Relaxed structures from a DFT study of CpH adsorbed on Mo(111)

They can include metastable forms and reference structures, such as a clean host or a free molecule. Learned potentials proposed many of the starting structures, and made any amorphous part.

A slab (C5H6Mo84), relaxed in rev-vdW-DF2 with the first 42 atoms held:
95
Lattice="11.7814 0 0 -5.8907 10.203 0 0 0 27.5" pbc="T T F"
Mo 9.257 0.486 6
Mo 1.683 1.943 6
Mo 5.891 3.401 6
Mo -1.683 4.859 6
Mo 2.525 6.316 6
Mo 6.732 7.774 6
Mo -0.841 9.231 6
Mo 6.732 0.972 6.909
Mo -0.841 2.429 6.909
Mo 3.366 3.887 6.909
Mo 7.574 5.344 6.909
Mo 0 6.802 6.909
Mo 4.208 8.26 6.909
Mo -3.366 9.717 6.909
Mo 0 0 7.818
Mo 4.208 1.458 7.818
Mo 8.415 2.915 7.818
Mo 0.842 4.373 7.818
Mo 5.049 5.83 7.818
Mo -2.525 7.288 7.818
Mo 1.683 8.745 7.818
Mo 9.257 0.486 8.727
Mo 1.683 1.943 8.727
Mo 5.891 3.401 8.727
Mo -1.683 4.859 8.727
Mo 2.525 6.316 8.727
Mo 6.732 7.774 8.727
Mo -0.841 9.231 8.727
Mo 6.732 0.972 9.636
Mo -0.841 2.429 9.636
Mo 3.366 3.887 9.636
Mo 7.574 5.344 9.636
Mo 0 6.802 9.636
Mo 4.208 8.26 9.636
Mo -3.366 9.717 9.636
Mo 0 0 10.545
Mo 4.208 1.458 10.545
Mo 8.415 2.915 10.545
Mo 0.842 4.373 10.545
Mo 5.049 5.83 10.545
Mo -2.525 7.288 10.545
Mo 1.683 8.745 10.545
Mo 9.254 0.488 11.46
Mo 1.68 1.942 11.465
Mo 5.891 3.401 11.468
Mo -1.685 4.861 11.462
Mo 2.527 6.317 11.465
Mo 6.735 7.777 11.472
Mo -0.842 9.229 11.466
Mo 6.719 0.972 12.388
Mo -0.845 2.419 12.385
Mo 3.37 3.876 12.397
Mo 7.577 5.348 12.397
Mo -0.002 6.798 12.392
Mo 4.212 8.261 12.395
Mo -3.363 9.715 12.375
Mo 4.174 1.426 13.29
Mo 8.407 2.915 13.287
Mo 0.841 4.376 13.292
Mo 5.045 5.824 13.297
Mo -2.533 7.309 13.303
Mo 1.681 8.741 13.291
Mo -5.876 10.198 13.301
Mo 1.681 1.942 14.218
Mo -0.84 9.236 14.24
Mo 9.239 0.493 14.261
Mo 5.881 3.391 14.281
Mo -1.683 4.846 14.26
Mo 2.528 6.312 14.275
Mo 6.731 7.783 14.267
Mo 6.708 0.965 15.02
Mo -0.839 2.416 15.016
Mo 3.358 3.866 15.032
Mo 7.584 5.361 15.025
Mo -0.018 6.811 15.017
Mo 4.212 8.272 15.027
Mo -3.398 9.693 15.172
Mo 8.409 2.906 15.735
Mo 0.82 4.387 15.735
Mo 5.045 5.817 15.737
Mo 1.692 8.743 15.737
Mo 11.673 0.014 15.803
Mo 4.276 1.504 15.848
Mo -2.504 7.252 15.797
C -4.082 10.007 17.274
C -3.081 8.892 17.353
C 2.535 1.016 17.652
H 2.04 1.982 17.748
H -3.537 7.95 17.743
H -5.092 9.838 17.747
H -0.907 9.046 17.786
C 3.862 0.737 18.008
C -1.873 9.432 18.147
H 4.476 1.44 18.581
H -1.96 9.154 19.219

A slab (C5H6Mo84), relaxed in rev-vdW-DF2 with the first 42 atoms held:
95
Lattice="11.7814 0 0 -5.8907 10.203 0 0 0 27.5" pbc="T T F"
Mo 9.257 0.486 6
Mo 1.683 1.943 6
Mo 5.891 3.401 6
Mo -1.683 4.859 6
Mo 2.525 6.316 6
Mo 6.732 7.774 6
Mo -0.841 9.231 6
Mo 6.732 0.972 6.909
Mo -0.841 2.429 6.909
Mo 3.366 3.887 6.909
Mo 7.574 5.344 6.909
Mo 0 6.802 6.909
Mo 4.208 8.26 6.909
Mo -3.366 9.717 6.909
Mo 0 0 7.818
Mo 4.208 1.458 7.818
Mo 8.415 2.915 7.818
Mo 0.842 4.373 7.818
Mo 5.049 5.83 7.818
Mo -2.525 7.288 7.818
Mo 1.683 8.745 7.818
Mo 9.257 0.486 8.727
Mo 1.683 1.943 8.727
Mo 5.891 3.401 8.727
Mo -1.683 4.859 8.727
Mo 2.525 6.316 8.727
Mo 6.732 7.774 8.727
Mo -0.841 9.231 8.727
Mo 6.732 0.972 9.636
Mo -0.841 2.429 9.636
Mo 3.366 3.887 9.636
Mo 7.574 5.344 9.636
Mo 0 6.802 9.636
Mo 4.208 8.26 9.636
Mo -3.366 9.717 9.636
Mo 0 0 10.545
Mo 4.208 1.458 10.545
Mo 8.415 2.915 10.545
Mo 0.842 4.373 10.545
Mo 5.049 5.83 10.545
Mo -2.525 7.288 10.545
Mo 1.683 8.745 10.545
Mo 9.253 0.488 11.463
Mo 1.687 1.948 11.467
Mo 5.893 3.4 11.471
Mo -1.681 4.855 11.464
Mo 2.525 6.32 11.469
Mo 6.73 7.771 11.461
Mo -0.84 9.236 11.465
Mo 6.73 0.97 12.391
Mo -0.843 2.42 12.398
Mo 3.367 3.883 12.396
Mo 7.578 5.347 12.395
Mo -0.002 6.797 12.397
Mo 4.214 8.262 12.395
Mo -3.371 9.709 12.358
Mo 0.015 0.003 13.26
Mo 4.181 1.434 13.306
Mo 8.416 2.914 13.295
Mo 0.831 4.377 13.296
Mo 5.047 5.829 13.288
Mo -2.529 7.305 13.259
Mo 1.685 8.742 13.296
Mo 1.653 1.933 14.237
Mo 6.744 7.791 14.227
Mo -0.85 9.204 14.234
Mo 9.276 0.485 14.271
Mo 5.883 3.391 14.281
Mo -1.691 4.88 14.269
Mo 2.515 6.319 14.28
Mo 6.723 0.954 15.009
Mo -0.841 2.418 15.03
Mo 3.35 3.877 15.018
Mo 7.576 5.355 15.021
Mo -0.02 6.813 15.032
Mo 4.221 8.264 15.025
Mo -3.398 9.684 15.124
Mo 8.405 2.905 15.738
Mo 0.832 4.379 15.741
Mo 5.036 5.81 15.733
Mo 1.685 8.754 15.745
Mo 4.255 1.517 15.752
Mo -2.594 7.268 15.862
Mo 5.87 10.135 15.864
C -2.948 9.083 17.42
C -4.067 10.044 17.422
H 2.02 0.877 17.72
H 6.197 7.15 17.699
H -1.954 9.431 17.723
C -3.455 7.752 17.797
C -5.305 9.346 17.801
C 6.851 7.909 18.184
H -2.823 7.149 18.471
H 5.787 9.88 18.477
H 6.729 7.765 19.275
